Relaxed structures: P213 CoSi(110) on Fm-3m Co(100)

2 cells of CoSi(110) on 9 of Co(100), with [1-1-1] along [011]; the film is strained by +4.0% and −2.0% in the plane and −0.5% along its normal. The learned potential PET-MAD placed the film on the substrate, for up to three pairs of terminations. DFT then relaxed up to 6 Å on each side of the interface, with the rest of the substrate held and the rest of the film rigid, and the same atoms of each slab alone.

The interface (95 Co and 32 Si atoms), relaxed in r2SCAN+rVV10:
127
Lattice="-7.4294 0 0 -2.4765 -7.4294 0 0 0 38.4" pbc="T T F"
Co -7.429 -4.953 7.409
Co -4.953 -4.953 7.409
Co -2.477 -4.953 7.409
Co -7.429 -2.477 7.409
Co -4.953 -2.477 7.409
Co -2.477 -2.477 7.409
Co -4.953 0 7.409
Co -2.477 0 7.409
Co 0 0 7.409
Co -8.668 -6.191 9.16
Co -6.191 -6.191 9.16
Co -3.715 -6.191 9.16
Co -6.191 -3.715 9.16
Co -3.715 -3.715 9.16
Co -1.238 -3.715 9.16
Co -6.191 -1.238 9.16
Co -3.715 -1.238 9.16
Co -1.238 -1.238 9.16
Co -7.429 -4.953 10.911
Co -4.953 -4.953 10.911
Co -2.477 -4.953 10.911
Co -7.429 -2.477 10.911
Co -4.953 -2.477 10.911
Co -2.477 -2.477 10.911
Co -4.953 0 10.911
Co -2.477 0 10.911
Co 0 0 10.911
Co -8.668 -6.191 12.662
Co -6.191 -6.191 12.662
Co -3.715 -6.191 12.662
Co -6.191 -3.715 12.662
Co -3.715 -3.715 12.662
Co -1.238 -3.715 12.662
Co -6.191 -1.238 12.662
Co -3.715 -1.238 12.662
Co -1.238 -1.238 12.662
Co -7.431 -4.947 14.418
Co -4.952 -4.937 14.409
Co -2.484 -4.937 14.427
Co -7.442 -2.476 14.418
Co -4.949 -2.464 14.416
Co -2.466 -2.47 14.433
Co -7.423 -0.01 14.411
Co -4.946 -0.001 14.426
Co -2.467 -0.002 14.409
Co -8.69 -6.191 16.119
Co -6.14 -6.175 16.148
Co -3.722 -6.197 16.126
Co -6.219 -3.69 16.164
Co -3.748 -3.669 16.188
Co -1.239 -3.709 16.211
Co -6.195 -1.279 16.172
Co -3.657 -1.217 16.186
Co -1.191 -1.213 16.222
Co -7.434 -7.414 17.715
Co -2.59 -5.019 17.805
Co -7.401 -5.075 17.852
Co -5.042 -4.803 17.916
Co -2.428 -2.389 17.852
Co -4.839 -7.23 18.023
Co -7.414 -2.596 18.024
Co -4.973 -2.454 17.96
Co -7.377 -0.019 17.993
Si -8.743 -4.191 19.394
Si -3.818 -0.95 19.351
Si -3.841 -5.432 19.75
Co -8.193 -6.609 19.822
Si -6.411 -1.425 19.76
Co -3.277 -3.157 19.905
Co -5.7 -3.646 20.299
Co -3.168 -7.411 20.527
Co -5.67 -6.55 20.63
Co -8.131 -2.664 20.768
Si -7.29 -5.012 21.296
Si -2.373 -1.299 21.348
Co -2.134 -4.997 21.418
Co -4.64 -1.324 21.394
Si -8.877 -7.199 21.965
Si -3.989 -3.516 21.977
Si -3.96 -6.293 22.317
Si -6.414 -2.589 22.296
Si -6.404 -7.096 22.882
Co -5.675 -4.861 22.872
Si -1.455 -3.368 22.921
Co -0.713 -1.143 22.922
Co -8.153 -5.536 23.536
Co -3.207 -1.821 23.542
Co -3.182 -4.639 23.788
Co -5.652 -0.93 23.781
Co -4.633 -6.868 24.435
Si -2.374 -6.869 24.422
Co -7.1 -3.157 24.435
Si -4.854 -3.151 24.425
Si -6.407 -5.34 25.03
Si -1.454 -1.625 25.03
Si -8.878 -4.432 25.409
Si -3.925 -0.717 25.409
Co -8.137 -6.734 25.971
Si -3.927 -5.24 25.973
Co -3.184 -3.02 25.971
Si -6.403 -1.525 25.973
Co -3.191 -7.388 26.592
Co -5.668 -3.673 26.592
Co -5.662 -6.489 26.844
Co -8.138 -2.775 26.844
Si -7.334 -5.02 27.5
Co -2.134 -5.011 27.493
Co -4.61 -1.296 27.493
Si -2.381 -1.305 27.5
Si -8.86 -7.183 28.091
Si -3.907 -3.468 28.091
Si -3.927 -6.294 28.454
Si -6.403 -2.579 28.454
Co -5.661 -4.876 28.953
Co -0.708 -1.161 28.953
Si -6.422 -7.132 29.174
Si -1.469 -3.417 29.174
Co -8.107 -5.538 29.69
Co -3.154 -1.823 29.69
Co -3.243 -4.641 29.862
Co -5.72 -0.926 29.862
Co -4.592 -6.887 30.517
Si -2.359 -6.809 30.521
Co -7.068 -3.172 30.517
Si -4.836 -3.094 30.521
Si -6.242 -5.295 31.074
Si -1.289 -1.581 31.074

The strained slab of P213 CoSi(110) alone (32 Co and 32 Si atoms), relaxed in r2SCAN+rVV10:
64
Lattice="-7.4294 0 0 -2.4765 -7.4294 0 0 0 25.6" pbc="T T F"
Si -1.509 -4.494 6.892
Si -3.985 -0.779 6.892
Co -8.14 -6.691 7.49
Si -3.994 -5.13 7.465
Co -3.187 -2.976 7.49
Si -6.47 -1.415 7.465
Co -3.164 -7.223 8.096
Co -5.64 -3.509 8.096
Co -5.675 -6.47 8.272
Co -8.151 -2.756 8.272
Si -7.273 -4.934 8.786
Si -2.32 -1.219 8.786
Co -2.129 -4.951 9.042
Co -4.606 -1.237 9.042
Si -8.878 -7.135 9.554
Si -3.925 -3.421 9.554
Si -3.955 -6.244 9.917
Si -6.432 -2.529 9.917
Si -6.397 -7.025 10.479
Co -5.67 -4.817 10.501
Si -1.444 -3.31 10.479
Co -0.717 -1.103 10.501
Co -8.153 -5.469 11.131
Co -3.2 -1.755 11.131
Co -3.18 -4.584 11.383
Co -5.656 -0.869 11.383
Co -4.622 -6.814 12.033
Si -2.369 -6.811 12.007
Co -7.098 -3.099 12.033
Si -4.846 -3.096 12.007
Si -6.405 -5.282 12.62
Si -1.452 -1.567 12.62
Si -8.876 -4.374 12.999
Si -3.923 -0.659 12.999
Co -8.136 -6.677 13.561
Si -3.925 -5.182 13.563
Co -3.183 -2.962 13.561
Si -6.402 -1.468 13.563
Co -3.189 -7.33 14.182
Co -5.666 -3.615 14.182
Co -5.66 -6.432 14.434
Co -8.137 -2.717 14.434
Si -7.333 -4.962 15.09
Co -2.132 -4.953 15.083
Co -4.608 -1.238 15.083
Si -2.38 -1.248 15.09
Si -8.858 -7.125 15.681
Si -3.906 -3.411 15.681
Si -3.925 -6.236 16.044
Si -6.402 -2.522 16.044
Co -5.659 -4.818 16.543
Co -0.706 -1.103 16.543
Si -6.42 -7.074 16.764
Si -1.467 -3.359 16.764
Co -8.105 -5.481 17.28
Co -3.152 -1.766 17.28
Co -3.241 -4.583 17.452
Co -5.718 -0.869 17.452
Co -4.59 -6.829 18.107
Si -2.358 -6.751 18.111
Co -7.067 -3.115 18.107
Si -4.834 -3.036 18.111
Si -6.24 -5.238 18.664
Si -1.287 -1.523 18.664
